Relaxed surfaces of PrMnO4 (I41/amd)

Miller indices refer to the conventional cell with roughly a = 7.4 Å, c = 6.4 Å. A slab's termination, or an adsorbate's site, needn't be the most stable one. Unless it was free, the lattice is the bulk crystal's, which may come from another functional.

A (100) slab (6 Mn, 24 O and 6 Pr atoms), relaxed in r2SCAN:
36
Lattice="6.419 0 0 0 7.3775 0 0 0 25.5396" pbc="T T F"
O 0.267 1.844 7.813
O 6.152 5.533 7.813
O 4.472 0.553 8.994
Mn 5.597 1.844 9.03
O 4.472 3.136 8.994
O 1.947 4.242 8.995
Mn 0.822 5.533 9.03
O 1.947 6.824 8.995
Pr 2.344 1.844 9.154
Pr 4.074 5.533 9.154
O 0.212 1.844 10.397
O 6.207 5.533 10.398
O 2.902 1.844 11.474
O 3.516 5.533 11.474
O 5.052 0.54 12.77
Pr 0.764 1.844 12.77
Mn 3.989 1.844 12.77
O 5.052 3.149 12.77
O 1.367 4.229 12.77
Mn 2.43 5.533 12.77
Pr 5.655 5.533 12.77
O 1.367 6.837 12.77
O 2.902 1.844 14.066
O 3.516 5.533 14.066
O 0.212 1.844 15.142
O 6.207 5.533 15.142
Pr 2.344 1.844 16.386
Pr 4.074 5.533 16.385
O 4.472 0.553 16.545
Mn 5.597 1.844 16.51
O 4.472 3.136 16.545
O 1.947 4.242 16.544
Mn 0.822 5.533 16.509
O 1.947 6.824 16.544
O 0.267 1.844 17.727
O 6.152 5.533 17.726

A (310) slab (10 Mn, 40 O and 10 Pr atoms), relaxed in r2SCAN:
60
Lattice="6.419 0 0 -3.2095 11.6649 0 0 0 28.5269" pbc="T T F"
O 3.655 7.285 7.814
O 1.321 8.694 8.548
O 3.02 3.657 8.999
Mn 2.479 7.575 8.953
Pr -0.733 7.497 9.137
O 1.411 6.267 9.351
O -1.172 5.26 9.711
O 3.472 0.131 10.131
Mn 4.09 4.059 10.156
Pr 0.933 4.092 10.274
O 3.536 8.014 10.258
O 5.207 2.821 10.527
O 1.276 1.756 10.818
Mn 2.388 0.543 11.281
O -0.261 8.308 11.303
Pr 5.556 0.603 11.391
O 3.06 4.479 11.455
O -1.964 10.989 11.665
O 1.859 9.981 12.119
O 0.338 4.841 12.466
Mn 0.812 8.737 12.541
Pr -2.406 8.758 12.489
O 3.417 1.004 12.567
O 1.895 7.511 12.954
O 4.609 6.483 13.288
O -0.327 1.347 13.592
Mn -0.756 5.242 13.697
Pr 2.468 5.261 13.703
O -0.271 9.16 13.755
O 4.592 4.011 14.111
O 1.825 2.988 14.416
Pr 3.948 1.738 14.823
Mn 0.753 1.757 14.83
O 3.478 9.505 14.774
O 0.325 5.653 14.935
O 1.808 0.517 15.238
O 1.312 11.154 15.574
O 3.001 5.996 15.959
Pr -0.806 9.907 16.04
Mn 2.395 9.928 15.987
O -0.34 2.158 16.061
O 1.349 8.684 16.41
O -1.247 7.675 16.862
O 3.357 2.519 17.072
Pr 0.861 6.396 17.135
Mn 4.03 6.456 17.245
O 3.469 10.358 17.226
O -1.278 5.243 17.707
O 1.211 4.179 17.999
Pr 5.484 2.907 18.252
O -0.328 10.652 18.271
Mn 2.327 2.94 18.37
O 2.946 6.868 18.395
O 1.17 1.741 18.817
O 5.006 0.733 19.178
Pr -2.478 11.168 19.392
O 3.397 3.343 19.527
Mn 0.729 11.09 19.575
O 1.887 9.971 19.981
O -0.447 11.38 20.715
